Relaxed surfaces of ZnIn4ON4 (Cmc21)

Miller indices refer to the conventional cell with roughly a = 17.5 Å, b = 6.0 Å, c = 5.6 Å. A slab's termination, or an adsorbate's site, needn't be the most stable one. Unless it was free, the lattice is the bulk crystal's, which may come from another functional.

A (100) slab (16 In, 16 N, 4 O and 4 Zn atoms), relaxed in r2SCAN+rVV10 with the first 16 atoms held:
40
Lattice="5.6092 0 0 0 6.0138 0 0 0 30.1559" pbc="T T F"
In 0 1.018 12.448
N 3.457 1.023 12.429
N 0.652 4.991 12.429
In 2.805 4.996 12.448
In 2.777 2.014 14.195
In 5.581 4 14.195
N 0.636 1.967 14.26
N 3.44 4.047 14.26
O 3.522 0.921 15.896
Zn 0.021 1.024 15.896
Zn 2.826 4.989 15.896
O 0.717 5.093 15.896
N 0.636 1.967 17.532
N 3.44 4.047 17.532
In 2.777 2.014 17.597
In 5.581 4 17.597
O 0.75 2.142 7.267
O 3.555 3.872 7.267
Zn 2.627 2.226 7.51
Zn 5.431 3.788 7.51
N 3.44 1.033 8.803
In 5.57 0.975 8.824
N 0.636 4.98 8.803
In 2.765 5.039 8.824
N 0.64 1.971 10.627
In 2.796 1.995 10.635
N 3.445 4.043 10.627
In 5.601 4.019 10.635
In 5.605 1.012 19.336
In 2.801 5.002 19.336
N 3.452 1.032 19.368
N 0.648 4.982 19.368
N 0.657 1.979 21.16
In 2.804 2.005 21.203
N 3.461 4.035 21.16
In 5.608 4.009 21.203
In 5.479 0.85 22.792
In 2.675 5.164 22.792
N 3.439 1.074 23.018
N 0.635 4.939 23.018

A (010) slab (32 In, 32 N, 8 O and 8 Zn atoms), relaxed in r2SCAN+rVV10:
80
Lattice="5.6092 0 0 0 17.4518 0 0 0 24.5258" pbc="T T F"
N 3.432 3.446 7.172
N 3.432 14.006 7.172
N 3.404 7.083 7.292
N 3.404 10.369 7.292
O 3.611 0 7.384
In 5.462 3.433 7.444
In 5.462 14.019 7.444
In 5.407 7.018 7.55
In 5.407 10.433 7.55
Zn 5.494 0 7.676
In 2.825 5.243 8.1
Zn 2.82 8.726 8.094
In 2.825 12.209 8.1
N 0.675 1.666 8.245
In 2.806 1.734 8.217
N 0.687 5.234 8.204
N 0.687 12.218 8.204
In 2.806 15.718 8.217
N 0.675 15.786 8.245
O 0.757 8.726 8.352
N 3.475 5.249 10.222
O 3.581 8.726 10.225
N 3.475 12.203 10.222
N 3.455 1.646 10.302
In 5.588 1.713 10.318
In 0.012 5.266 10.305
In 0.012 12.186 10.305
In 5.588 15.739 10.318
N 3.455 15.805 10.302
Zn 0.025 8.726 10.393
Zn 2.855 0 11.205
In 2.837 3.467 11.216
In 2.819 7.008 11.229
N 0.673 7.067 11.235
N 0.673 10.385 11.235
In 2.819 10.444 11.229
In 2.837 13.985 11.216
O 0.747 0 11.343
N 0.685 3.478 11.256
N 0.685 13.974 11.256
O 3.551 0 13.183
Zn 0.05 0 13.321
In 0.032 3.467 13.309
N 3.49 3.478 13.269
In 0.015 7.008 13.297
N 3.477 7.067 13.291
In 0.015 10.444 13.297
N 3.477 10.385 13.291
In 0.032 13.985 13.309
N 3.49 13.974 13.269
Zn 2.83 8.726 14.133
N 0.651 1.646 14.224
In 2.784 1.713 14.208
In 2.817 5.266 14.221
In 2.817 12.186 14.221
In 2.784 15.739 14.208
N 0.651 15.805 14.224
N 0.67 5.249 14.304
O 0.776 8.726 14.301
N 0.67 12.203 14.304
O 3.562 8.726 16.173
In 0.002 1.734 16.309
N 3.48 1.666 16.28
N 3.492 5.234 16.322
N 3.492 12.218 16.322
In 0.002 15.718 16.309
N 3.48 15.786 16.28
In 0.02 5.243 16.426
Zn 0.015 8.726 16.432
In 0.02 12.209 16.426
Zn 2.69 0 16.85
In 2.602 7.018 16.976
In 2.602 10.433 16.976
O 0.806 0 17.142
In 2.657 3.433 17.082
In 2.657 14.019 17.082
N 0.599 7.083 17.234
N 0.599 10.369 17.234
N 0.628 3.446 17.354
N 0.628 14.006 17.354

A (110) slab (16 In, 16 N, 4 O and 4 Zn atoms), relaxed in r2SCAN+rVV10 with the first 16 atoms held:
40
Lattice="5.6092 0 0 0 9.2294 0 0 0 25.0027" pbc="T T F"
N 3.44 1.886 10.625
In 5.581 1.932 10.559
N 0.652 3.924 10.921
In 2.805 3.908 10.932
In 5.581 7.944 11.668
N 3.44 8.022 11.691
Zn 2.826 0.646 12.049
O 0.717 0.68 12.147
In 0 4.571 12.857
N 3.457 4.59 12.856
N 0.652 6.598 13.18
In 2.805 6.618 13.178
O 3.522 1.28 13.888
Zn 0.021 1.313 13.986
N 0.636 3.167 14.344
In 2.777 3.244 14.368
N 3.452 2.546 7.049
In 5.493 2.702 7.3
N 0.643 4.638 7.404
In 2.685 4.4 7.596
O 3.603 8.578 8.374
N 0.664 1.213 8.62
In 2.803 1.26 8.619
Zn 5.503 8.674 8.624
In 0.007 5.302 9.334
N 3.463 5.291 9.377
N 0.656 7.3 9.739
In 2.785 7.278 9.783
In 0.014 7.236 15.149
N 3.479 7.244 15.128
N 0.657 0.031 15.379
In 2.782 9.219 15.512
N 3.475 3.888 16.336
In 0.004 3.989 16.285
In 2.678 5.836 16.486
N 0.634 5.948 16.708
In 5.437 0.829 17.148
N 3.416 0.665 17.416
Zn 2.717 2.435 17.404
O 0.809 2.57 17.631

A (510) slab (32 In, 32 N, 8 O and 8 Zn atoms), relaxed in r2SCAN+rVV10:
80
Lattice="5.6092 0 0 0 17.3833 0 0 0 24.6298" pbc="T T F"
N 0.637 0.094 7.149
N 0.636 10.412 7.246
N 0.628 13.899 7.186
N 0.589 6.853 7.33
In 2.666 0.107 7.429
O 0.789 3.625 7.537
In 2.653 13.913 7.452
In 2.599 6.938 7.589
In 2.652 10.392 7.566
Zn 2.644 3.526 7.764
In 0.029 15.694 8.105
In 0.008 1.815 8.176
N 3.492 1.872 8.231
In 5.604 8.666 8.192
In 0.026 12.167 8.234
N 3.493 15.698 8.213
O 3.544 5.185 8.323
Zn 0.046 5.265 8.303
N 3.492 12.174 8.326
N 3.487 8.657 8.416
N 0.662 5.295 10.245
N 0.668 15.621 10.233
N 0.673 1.751 10.265
In 2.819 1.756 10.317
Zn 2.819 8.704 10.35
O 0.747 8.799 10.33
In 2.814 15.618 10.318
In 2.791 5.292 10.401
N 0.647 12.091 10.353
In 2.781 12.166 10.4
In 0.036 3.529 11.254
N 3.494 3.515 11.313
In 0.003 7.035 11.272
N 3.472 7.095 11.287
O 3.54 10.37 11.286
Zn 0.056 10.458 11.298
In 0.003 13.894 11.286
In 0.033 17.364 11.283
N 3.488 17.374 11.316
N 3.468 13.906 11.416
N 0.663 10.458 13.213
N 0.689 3.466 13.317
N 0.683 6.99 13.314
In 2.837 7 13.346
In 2.807 10.47 13.344
Zn 2.861 13.906 13.332
O 0.735 13.994 13.344
N 0.667 17.269 13.343
In 2.84 3.452 13.376
In 2.808 17.329 13.358
In 5.596 1.689 14.229
In 5.586 12.198 14.23
In 0.014 5.225 14.313
In 0.01 8.746 14.312
N 3.451 12.273 14.277
O 3.552 15.565 14.299
Zn 0.014 15.661 14.28
N 3.467 1.686 14.385
N 3.478 5.23 14.365
N 3.473 8.743 14.397
N 0.683 15.707 16.214
Zn 2.85 1.716 16.327
O 0.74 1.796 16.307
N 0.687 12.19 16.304
N 0.688 5.109 16.398
N 0.688 8.666 16.416
In 2.831 12.197 16.396
In 2.799 15.699 16.438
In 2.813 5.166 16.453
In 2.834 8.67 16.524
Zn 5.448 3.455 16.866
In 5.403 0.043 17.04
O 3.593 3.355 17.093
In 5.456 13.973 17.064
In 5.471 6.874 17.201
In 5.457 10.451 17.178
N 3.393 0.127 17.3
N 3.432 10.465 17.444
N 3.44 13.952 17.384
N 3.442 6.887 17.481

A (100) slab (32 In, 32 N, 8 O and 8 Zn atoms), relaxed in r2SCAN+rVV10:
80
Lattice="5.6092 0 0 0 12.0276 0 0 0 31.7918" pbc="T T F"
O 0.771 8.165 7.273
O 3.575 9.877 7.273
Zn 2.644 8.24 7.518
Zn 5.449 9.801 7.518
N 3.434 1.094 8.784
N 0.63 4.92 8.784
In 5.601 6.923 8.781
N 3.47 7.021 8.784
N 0.665 11.02 8.784
In 2.796 11.118 8.781
In 5.474 0.925 9.023
In 2.669 5.089 9.023
In 2.814 1.982 10.599
In 0.009 4.032 10.599
N 0.659 7.978 10.596
In 2.818 8.026 10.627
In 0.014 10.016 10.627
N 3.464 10.064 10.596
N 0.671 1.989 10.659
N 3.476 4.025 10.659
N 3.468 1.029 12.435
N 0.663 4.985 12.435
In 0.021 7.03 12.424
N 3.473 7.037 12.421
N 0.668 11.004 12.421
In 2.826 11.012 12.424
In 0.008 1.017 12.472
In 2.812 4.997 12.472
In 2.79 2.011 14.198
In 5.595 4.003 14.198
In 2.792 8.032 14.19
In 5.596 10.009 14.19
N 0.651 1.97 14.271
N 3.456 4.044 14.271
N 0.65 7.976 14.251
N 3.454 10.066 14.251
O 3.539 0.916 15.896
Zn 0.03 1.017 15.896
Zn 2.835 4.997 15.896
O 0.734 5.098 15.896
O 3.536 6.941 15.896
Zn 0.038 7.043 15.896
Zn 2.842 10.998 15.896
O 0.731 11.101 15.896
N 0.651 1.97 17.521
N 3.456 4.044 17.521
N 0.65 7.976 17.541
N 3.454 10.066 17.541
In 2.79 2.011 17.594
In 5.595 4.003 17.594
In 2.792 8.032 17.601
In 5.596 10.009 17.601
In 0.008 1.017 19.32
In 2.812 4.997 19.32
N 3.468 1.029 19.357
N 0.663 4.985 19.357
In 0.021 7.03 19.367
N 3.473 7.037 19.37
N 0.668 11.004 19.37
In 2.826 11.012 19.367
N 0.671 1.989 21.133
N 3.476 4.025 21.133
In 2.814 1.982 21.193
In 0.009 4.032 21.193
N 0.659 7.978 21.196
In 2.818 8.026 21.165
In 0.014 10.016 21.165
N 3.464 10.064 21.196
In 5.474 0.925 22.769
In 2.669 5.089 22.769
N 3.434 1.094 23.008
N 0.63 4.92 23.008
In 5.601 6.923 23.011
N 3.47 7.021 23.008
N 0.665 11.02 23.008
In 2.796 11.118 23.011
Zn 2.644 8.24 24.274
Zn 5.449 9.801 24.274
O 0.771 8.165 24.519
O 3.575 9.877 24.519

A (110) slab (32 In, 32 N, 8 O and 8 Zn atoms), relaxed in r2SCAN+rVV10:
80
Lattice="5.6092 0 0 0 18.4589 0 0 0 26.0353" pbc="T T F"
N 3.46 2.54 7.038
In 5.498 2.702 7.304
N 0.647 4.642 7.363
In 2.687 4.399 7.552
O 3.617 8.621 8.404
O 3.619 17.821 8.417
N 0.673 1.237 8.646
In 2.808 1.263 8.613
Zn 5.535 8.757 8.644
N 0.613 10.537 8.599
Zn 5.509 17.936 8.687
In 2.634 10.373 8.873
In 0.018 5.345 9.279
N 3.474 5.296 9.329
N 3.439 14.497 9.334
In 5.477 14.608 9.577
N 0.66 7.326 9.744
In 2.795 7.258 9.786
N 0.678 16.547 9.778
In 2.811 16.46 9.778
In 5.588 11.211 10.504
N 3.456 1.9 10.608
In 5.599 1.98 10.587
N 3.463 11.153 10.652
In 2.821 3.919 10.891
N 0.667 3.978 10.866
N 0.678 13.182 10.91
In 2.821 13.183 10.866
N 3.454 8.023 11.694
In 5.598 7.95 11.699
N 3.453 17.227 11.726
In 5.592 17.178 11.753
Zn 2.86 0.634 12.014
O 0.741 0.688 12.138
O 0.729 9.931 12.134
Zn 2.841 9.881 12.076
In 0.025 4.596 12.82
N 3.479 4.613 12.808
N 3.471 13.807 12.835
In 0.008 13.789 12.868
N 0.667 6.611 13.2
In 2.813 6.629 13.168
N 0.674 15.805 13.228
In 2.83 15.823 13.215
O 3.546 1.272 13.897
O 3.533 10.487 13.901
Zn 0.056 1.325 14.021
Zn 0.037 10.537 13.959
N 0.648 3.191 14.31
In 2.787 3.24 14.282
N 0.649 12.395 14.342
In 2.793 12.468 14.336
N 3.483 7.236 15.125
In 0.016 16.499 15.144
In 0.017 7.235 15.169
N 3.472 16.44 15.169
N 0.651 0.06 15.428
N 0.659 9.265 15.384
In 2.795 18.438 15.448
In 2.783 9.207 15.532
In 5.6 13.16 16.249
N 3.482 3.872 16.257
In 0.006 3.958 16.257
N 3.465 13.092 16.291
In 2.673 5.81 16.458
N 0.634 5.922 16.702
N 0.67 15.122 16.707
In 2.822 15.073 16.756
In 5.438 10.045 17.162
Zn 2.704 2.482 17.348
In 0.004 0.696 17.423
N 3.477 0.722 17.39
N 3.417 9.881 17.436
Zn 2.731 11.661 17.391
O 0.815 2.597 17.618
O 0.813 11.798 17.631
In 5.491 16.019 18.484
N 3.452 15.776 18.673
In 2.693 17.716 18.732
N 0.656 17.878 18.997
